Relaxed structures: F-43m HoAuSn(110) on P42/mnm SnO2(110)

2 cells of HoAuSn(110) on 3 of SnO2(110), with [001] along [1-10]; the film is strained by +2.4% and +1.2% in the plane and −1.4% along its normal. The learned potential PET-MAD placed the film on the substrate, for up to three pairs of terminations. DFT then relaxed up to 6 Å on each side of the interface, with the rest of the substrate held and the rest of the film rigid, and the same atoms of each slab alone.

The interface (20 Au, 20 Ho, 72 O and 56 Sn atoms), relaxed in r2SCAN+rVV10:
168
Lattice="0 6.7203 0 -9.6145 0 0 0 0 56" pbc="T T F"
O -6.411 0 7.006
O -3.206 0 7.006
O -0.001 0 7.006
O -8.012 2.111 8.179
O -4.807 2.111 8.179
O -1.602 2.111 8.179
O -8.013 4.6 8.176
O -4.808 4.6 8.176
O -1.603 4.6 8.176
Sn -8.012 6.716 8.171
Sn -4.808 6.716 8.171
Sn -1.603 6.716 8.171
Sn -6.411 3.356 8.441
Sn -3.206 3.356 8.441
Sn -0.001 3.356 8.441
O -9.613 6.716 9.618
O -6.408 6.716 9.618
O -3.203 6.716 9.618
O -6.41 3.359 10.434
O -3.205 3.359 10.434
O -0.001 3.359 10.434
O -8.012 1.313 11.712
O -4.807 1.313 11.712
O -1.602 1.313 11.712
O -8.012 5.403 11.713
O -4.807 5.403 11.713
O -1.603 5.403 11.713
Sn -6.41 6.718 11.665
Sn -3.205 6.718 11.665
Sn 0 6.718 11.665
Sn -8.012 3.358 11.754
Sn -4.808 3.358 11.754
Sn -1.603 3.358 11.754
O -6.41 3.36 13.011
O -3.205 3.36 13.011
O 0 3.36 13.011
O -6.41 0 13.759
O -3.205 0 13.759
O 0 0 13.759
Sn -8.012 0 15.065
Sn -4.807 0 15.065
Sn -1.602 0 15.065
O -8.012 2.054 15.065
O -4.807 2.054 15.065
O -1.602 2.054 15.065
Sn -6.41 3.36 15.065
Sn -3.205 3.36 15.065
Sn 0 3.36 15.065
O -8.012 4.666 15.065
O -4.807 4.666 15.065
O -1.602 4.666 15.065
O -6.41 0 16.371
O -3.205 0 16.371
O 0 0 16.371
O -6.41 3.36 17.119
O -3.205 3.36 17.119
O 0 3.36 17.119
Sn -6.41 0 18.425
Sn -3.205 0 18.425
Sn 0 0 18.425
O -8.012 1.306 18.425
O -4.807 1.306 18.425
O -1.602 1.306 18.425
Sn -8.012 3.36 18.425
Sn -4.807 3.36 18.425
Sn -1.602 3.36 18.425
O -8.012 5.414 18.425
O -4.807 5.414 18.425
O -1.602 5.414 18.425
O -6.41 3.36 19.731
O -3.205 3.36 19.731
O 0 3.36 19.731
O -6.41 0 20.479
O -3.205 0 20.479
O 0 0 20.479
O -8.019 2.061 21.744
O -1.595 2.061 21.744
Sn -6.423 3.361 21.743
Sn -3.192 3.361 21.742
Sn -7.988 0.011 21.755
Sn -1.627 0.01 21.755
O -4.807 2.066 21.775
Sn 0 3.359 21.787
O -8.018 4.675 21.803
O -1.597 4.675 21.803
Sn -4.807 0.017 21.886
O -4.807 4.673 21.858
O 0 0.069 23.02
O -6.455 0.071 23.181
O -3.159 0.074 23.181
O -6.461 3.239 23.772
O -3.152 3.238 23.772
O 0 3.272 23.861
Sn -4.806 3.384 24.929
O -8.026 5.303 24.994
O -1.588 5.304 24.994
O -4.807 5.379 25.015
Sn 0.001 6.539 24.962
Sn -7.974 3.289 25.14
Sn -1.64 3.289 25.14
O -4.809 1.321 25.24
Sn -6.44 6.663 25.341
Sn -3.175 6.663 25.343
O -8.248 1.286 25.469
O -1.361 1.287 25.475
O -6.284 3.204 26.42
O -3.328 3.201 26.42
O 0 3.463 26.568
Ho -4.809 1.869 27.558
Ho -0.007 1.563 27.682
Au -7.145 6.533 28.034
Au -2.483 6.529 28.035
Sn -0.005 5.083 28.12
Sn -4.816 5.187 28.37
Sn -7.216 1.498 30.203
Sn -2.411 1.496 30.203
Au -0.007 3.118 30.199
Au -4.814 3.143 30.253
Ho -7.24 4.739 30.321
Ho -2.388 4.738 30.32
Ho -4.813 1.459 32.559
Ho -0.006 1.459 32.559
Sn -4.814 4.861 32.559
Sn -0.007 4.861 32.559
Au -7.217 6.535 32.559
Au -2.41 6.535 32.559
Sn -7.218 1.5 34.873
Sn -2.41 1.5 34.873
Au -4.813 3.174 34.873
Au -0.006 3.174 34.873
Ho -7.217 4.819 34.873
Ho -2.41 4.819 34.873
Ho -4.813 1.459 37.187
Ho -0.006 1.459 37.187
Sn -4.814 4.861 37.187
Sn -0.007 4.861 37.187
Au -7.217 6.535 37.187
Au -2.41 6.535 37.187
Sn -7.218 1.5 39.501
Sn -2.41 1.5 39.501
Au -4.813 3.174 39.501
Au -0.006 3.174 39.501
Ho -7.217 4.819 39.501
Ho -2.41 4.819 39.501
Ho -4.813 1.459 41.814
Ho -0.006 1.459 41.814
Sn -4.814 4.861 41.815
Sn -0.007 4.861 41.815
Au -7.217 6.535 41.815
Au -2.41 6.535 41.815
Sn -7.218 1.5 44.129
Sn -2.41 1.5 44.129
Au -4.813 3.174 44.129
Au -0.006 3.174 44.129
Ho -7.217 4.819 44.128
Ho -2.41 4.819 44.128
Ho -4.813 1.471 46.484
Ho -0.006 1.471 46.484
Sn -4.814 4.88 46.488
Sn -0.007 4.88 46.488
Au -7.216 6.557 46.454
Au -2.409 6.557 46.454
Au -4.814 3.052 48.782
Au -0.006 3.052 48.782
Ho -7.22 4.833 48.756
Ho -2.413 4.833 48.756
Sn -7.218 1.488 48.951
Sn -2.411 1.488 48.951

The strained slab of F-43m HoAuSn(110) alone (20 Au, 20 Ho and 20 Sn atoms), relaxed in r2SCAN+rVV10:
60
Lattice="0 6.7203 0 -9.6145 0 0 0 0 34.56" pbc="T T F"
Sn -4.811 4.905 6.711
Sn -0.004 4.905 6.711
Ho -4.811 1.537 6.931
Ho -0.004 1.537 6.931
Au -7.215 6.56 7.001
Au -2.408 6.56 7.001
Sn -7.215 1.624 9.17
Sn -2.408 1.624 9.17
Au -4.811 3.256 9.194
Au -0.004 3.256 9.194
Ho -7.215 4.903 9.179
Ho -2.408 4.903 9.179
Ho -4.811 1.556 11.495
Ho -0.004 1.556 11.495
Sn -4.812 4.958 11.495
Sn -0.004 4.958 11.495
Au -7.215 6.632 11.495
Au -2.407 6.632 11.495
Sn -7.215 1.598 13.809
Sn -2.408 1.598 13.809
Au -4.811 3.272 13.809
Au -0.004 3.272 13.809
Ho -7.215 4.916 13.809
Ho -2.407 4.916 13.809
Ho -4.811 1.556 16.123
Ho -0.004 1.556 16.123
Sn -4.812 4.958 16.123
Sn -0.004 4.958 16.123
Au -7.215 6.632 16.123
Au -2.407 6.632 16.123
Sn -7.215 1.598 18.437
Sn -2.408 1.598 18.437
Au -4.811 3.272 18.437
Au -0.004 3.272 18.437
Ho -7.215 4.916 18.437
Ho -2.407 4.916 18.437
Ho -4.811 1.556 20.751
Ho -0.004 1.556 20.751
Sn -4.812 4.958 20.751
Sn -0.004 4.958 20.751
Au -7.215 6.632 20.751
Au -2.407 6.632 20.751
Sn -7.215 1.598 23.065
Sn -2.408 1.598 23.065
Au -4.811 3.272 23.065
Au -0.004 3.272 23.065
Ho -7.215 4.916 23.065
Ho -2.407 4.916 23.065
Ho -4.811 1.569 25.42
Ho -0.004 1.569 25.42
Sn -4.812 4.977 25.424
Sn -0.005 4.977 25.424
Au -7.214 6.655 25.39
Au -2.407 6.655 25.39
Au -4.811 3.149 27.718
Au -0.004 3.149 27.718
Ho -7.218 4.93 27.692
Ho -2.41 4.93 27.692
Sn -7.216 1.586 27.888
Sn -2.408 1.586 27.888
